Relaxed surfaces of La2SeS2 (P-3m1)

Miller indices refer to the conventional cell with roughly a = 4.7 Å, c = 7.4 Å. A slab's termination, or an adsorbate's site, needn't be the most stable one. Unless it was free, the lattice is the bulk crystal's, which may come from another functional.

A (0001) slab (4 La, 4 S and 2 Se atoms), relaxed in r2SCAN+rVV10:
10
Lattice="4.6667 0 0 -2.3333 4.0415 0 0 0 28.2763" pbc="T T F"
S 0 2.694 7.706
La 2.333 1.347 8.616
Se 0 0 10.447
La 0 2.694 12.288
S 2.333 1.347 13.086
S 0 2.694 15.19
La 2.333 1.347 15.989
Se 0 0 17.83
La 0 2.694 19.66
S 2.333 1.347 20.57

A (01-11) slab (8 La, 8 S and 4 Se atoms), relaxed in r2SCAN+rVV10:
20
Lattice="4.6667 0 0 -2.3333 8.4069 0 0 0 28.4658" pbc="T T F"
S 2.333 4.662 7.718
La 0 5.997 8.646
Se 0 0.057 8.94
La 2.333 2.26 9.257
S 0 3.566 10.069
S 0 6.695 11.351
La 2.333 8.063 12.123
Se 2.333 1.933 12.421
La 0 4.195 12.797
S 2.333 5.531 13.591
S 0 0.297 14.875
La 2.333 1.634 15.669
Se 0 3.896 16.044
La 2.333 6.173 16.343
S 0 7.54 17.114
S 2.333 2.263 18.397
La 0 3.568 19.209
Se 2.333 5.772 19.526
La 0 8.239 19.82
S 0 1.166 20.748

A (01-12) slab (24 La, 24 S and 12 Se atoms), relaxed in r2SCAN+rVV10:
60
Lattice="9.3334 0 0 0 10.9397 0 0 0 31.9802" pbc="T T F"
S 0 6.381 7.911
Se 0 10.244 7.925
S 4.667 7.024 7.987
La 2.096 8.207 8.391
La 7.237 8.207 8.391
La 4.667 5.204 10.181
La 0 4.937 10.282
Se 2.439 2.959 10.513
Se 6.895 2.959 10.513
S 2.509 10.035 10.542
S 6.824 10.035 10.542
S 2.252 6.559 10.612
S 7.082 6.559 10.612
La 0 0.527 10.676
La 4.667 0.809 11.159
La 2.347 8.228 12.842
La 6.986 8.228 12.842
S 0 9.735 12.976
S 0 2.172 13.169
S 4.667 9.769 13.246
Se 4.667 5.986 13.264
Se 0 5.98 13.373
S 4.667 2.264 13.501
La 2.276 3.732 13.709
La 7.057 3.732 13.709
La 0 0.261 15.416
La 4.667 0.298 15.608
S 2.294 1.792 15.842
S 7.039 1.792 15.842
Se 2.268 8.958 15.99
Se 7.065 8.958 15.99
S 2.294 5.184 16.138
S 7.039 5.184 16.138
La 4.667 6.679 16.372
La 0 6.716 16.564
La 2.276 3.245 18.272
La 7.057 3.245 18.272
S 4.667 4.713 18.48
Se 0 0.997 18.608
Se 4.667 0.991 18.716
S 4.667 8.148 18.734
S 0 4.805 18.811
S 0 8.181 19.004
La 2.347 9.688 19.138
La 6.986 9.688 19.138
La 4.667 6.168 20.821
La 0 6.45 21.304
S 2.252 0.418 21.368
S 7.082 0.418 21.368
S 2.509 7.882 21.438
S 6.824 7.882 21.438
Se 2.439 4.018 21.467
Se 6.895 4.018 21.467
La 0 2.04 21.698
La 4.667 1.773 21.799
La 2.096 9.709 23.589
La 7.237 9.709 23.589
S 4.667 10.892 23.993
S 0 0.595 24.069
Se 0 7.673 24.055

A (01-13) slab (12 La, 12 S and 6 Se atoms), relaxed in r2SCAN+rVV10 with the first 14 atoms held:
30
Lattice="4.6667 0 0 -2.3333 14.1896 0 0 0 27.8805" pbc="T T F"
S 0 13.973 11.64
La 0 1.347 11.662
La 2.333 9.013 12.019
S 0 10.576 12.041
Se 0 6.907 12.89
S 0 3.237 13.74
La 2.333 4.8 13.762
La 0 12.466 14.119
S 2.333 14.029 14.141
Se 2.333 10.36 14.99
S 2.333 6.69 15.839
La 0 8.253 15.861
La 0 1.73 16.218
S 2.333 3.293 16.24
S 0 3.919 7.731
La 2.333 2.37 8.162
Se 0 0.339 8.686
S 2.333 10.613 9.488
La 0 12.063 9.621
S 2.333 7.103 9.868
La 0 5.639 9.996
Se 2.333 3.482 10.845
Se 0 13.784 17.035
La 2.333 11.627 17.885
S 0 10.164 18.012
La 2.333 5.203 18.26
S 0 6.653 18.393
Se 0 2.738 19.195
La 2.333 0.707 19.719
S 2.333 13.347 20.15
